Relaxed crystal structures

Y2Cu2O5 (P21/m), relaxed in r2SCAN+U:
{"group": "P2_1/m", "cell": {"a": 6.136, "b": 7.035, "c": 6.12, "beta": 109.75}, "sites": [["Y", "2e", 0.9825, 0.25, 0.4522], ["Y", "2d", 0.5, 0, 0.5], ["Cu", "2a", 0, 0, 0], ["Cu", "2e", 0.5406, 0.25, -0.0118], ["O", "4f", 0.1154, 0.9803, 0.3301], ["O", "2e", 0.5725, 0.25, 0.2979], ["O", "2e", 0.3849, 0.25, 0.6747], ["O", "2e", 0.8671, 0.25, 0.0459]]}

Y4Cu4O9 (Pmm2), relaxed in r2SCAN+U:
{"group": "Pmm2", "cell": {"a": 7.079, "b": 11.431, "c": 6.115}, "sites": [["Y", "2g", 0, 0.2326, 0.166], ["Y", "2h", 0.5, 0.2561, 0.165], ["Y", "4i", 0.2498, 0.2573, 0.6681], ["Cu", "2e", 0.2556, 0, -0.0023], ["Cu", "1a", 0, 0, 0.4655], ["Cu", "1c", 0.5, 0, 0.5531], ["Cu", "2f", 0.2374, 0.5, 0.3283], ["Cu", "1b", 0, 0.5, 0.8479], ["Cu", "1d", 0.5, 0.5, 0.8304], ["O", "1a", 0, 0, 0.1497], ["O", "1c", 0.5, 0, 0.8609], ["O", "4i", 0.2554, 0.165, 0.9961], ["O", "2g", 0, 0.1577, 0.518], ["O", "2h", 0.5, 0.1593, 0.4936], ["O", "4i", 0.2439, 0.3397, 0.3317], ["O", "2g", 0, 0.3401, 0.841], ["O", "2h", 0.5, 0.3424, 0.83]]}

CuO (P3121), relaxed in r2SCAN+U:
{"group": "P3_121", "cell": {"a": 2.959, "c": 7.673}, "sites": [["Cu", "3a", 0.437, 0, "1/3"], ["O", "3b", 0.1201, 0, "5/6"]]}

Y2Cu9O12 (P42/mmc), relaxed in r2SCAN+U:
{"group": "P4_2/mmc", "cell": {"a": 5.541, "c": 16.612}, "sites": [["Y", "4i", 0, 0.5, 0.3344], ["Cu", "2e", 0, 0, 0.25], ["Cu", "4g", 0, 0, 0.0788], ["Cu", "4k", 0.2589, 0.5, 0.5], ["Cu", "8p", 0.5, 0.2408, 0.3386], ["O", "8n", 0.2504, 0.2504, 0.25], ["O", "16r", 0.2602, 0.2388, 0.0862]]}
